Computed properties of RaAu2Cl6 (Immm)

RaAu2Cl6 was derived from RaAg2Cl6 (Immm; itself a constructed crystal) by replacing Ag by Au.

We optimised the atoms and lattice with plane-wave PBEsol in our DFT code, keeping the symmetry. For comparison we relaxed it with the hybrid HSE06 (our DFT code), the machine-learned potential PET-MAD-S 1.6 and r2SCAN (our DFT code).

Computing times, on virtual CPUs of a shared AMD EPYC server
Method | k-points | One run
PBEsol (our DFT code) | 6×6×6 | 74 s on 1 CPU
r2SCAN (our DFT code) | 6×6×6 | 54 s on 1 CPU
HSEsol (our DFT code) | 6×6×6 | 47 s on 12 CPUs
HSE06 (our DFT code) | 6×6×6 | 50 s on 12 CPUs
PET-MAD-S 1.6 | n/a | under 1 s on 1 CPU
One run is the wall time to compute the 9-atom cell from scratch, at fixed geometry with those k-points, plus any analysis of its bands, orbitals and charges, which differs between methods.

HSE06 tends to make a metal's bands too wide and its moments too large, so a GGA is often nearer to measurement. The density of states is a broadened average over interpolated bands, and can be 20% or more from the value at the Fermi level itself.

The crystal is orthorhombic (Immm). Its primitive cell in POSCAR format:
RaAu2Cl6
1.0
-5.086 0 0
0 6.1539 0
2.543 -3.077 -7.9061
Cl Au Ra
6 2 1
Direct
0.8887 0.8887 0.7773
0.1113 0.1113 0.2227
0.5964 0.5964 0.1927
0.4036 0.4036 0.8073
0.2477 0.7477 0.4955
0.7523 0.2523 0.5045
0.7421 0.7421 0.4841
0.2579 0.2579 0.5159
0.5 0 0

Property | PBEsol | HSE06 | PET-MAD-S 1.6 | r2SCAN
Formation energy (eV/atom) | −1.037 | −1.045 | −1.206 | −1.201
Volume per atom (Å³) | 27.49 | 29.29 | 28.06 | 28.64
Bulk modulus (GPa) | 32 | n/a | n/a | 31
Density of states at E_F (states/eV per atom) | 0.14 | 0.10 | n/a | 0.13
Shear modulus (GPa) | 7 | n/a | n/a | 7
Debye temperature from elasticity (K) | 128 | n/a | n/a | 126
Highest phonon at Γ (cm⁻¹) | 339 | 337 | 308 | 333

It has no band gap in PBEsol, and the states at the Fermi level are mainly Cl p and Au d. It has none in HSEsol or HSE06 either. SOGGA11 in the program VASP has no result, as its relaxation didn't settle in 14 steps.

At 0 K, PBEsol finds no imaginary vibration at the zone centre, though HSE06 finds a vibration that is very soft or unstable.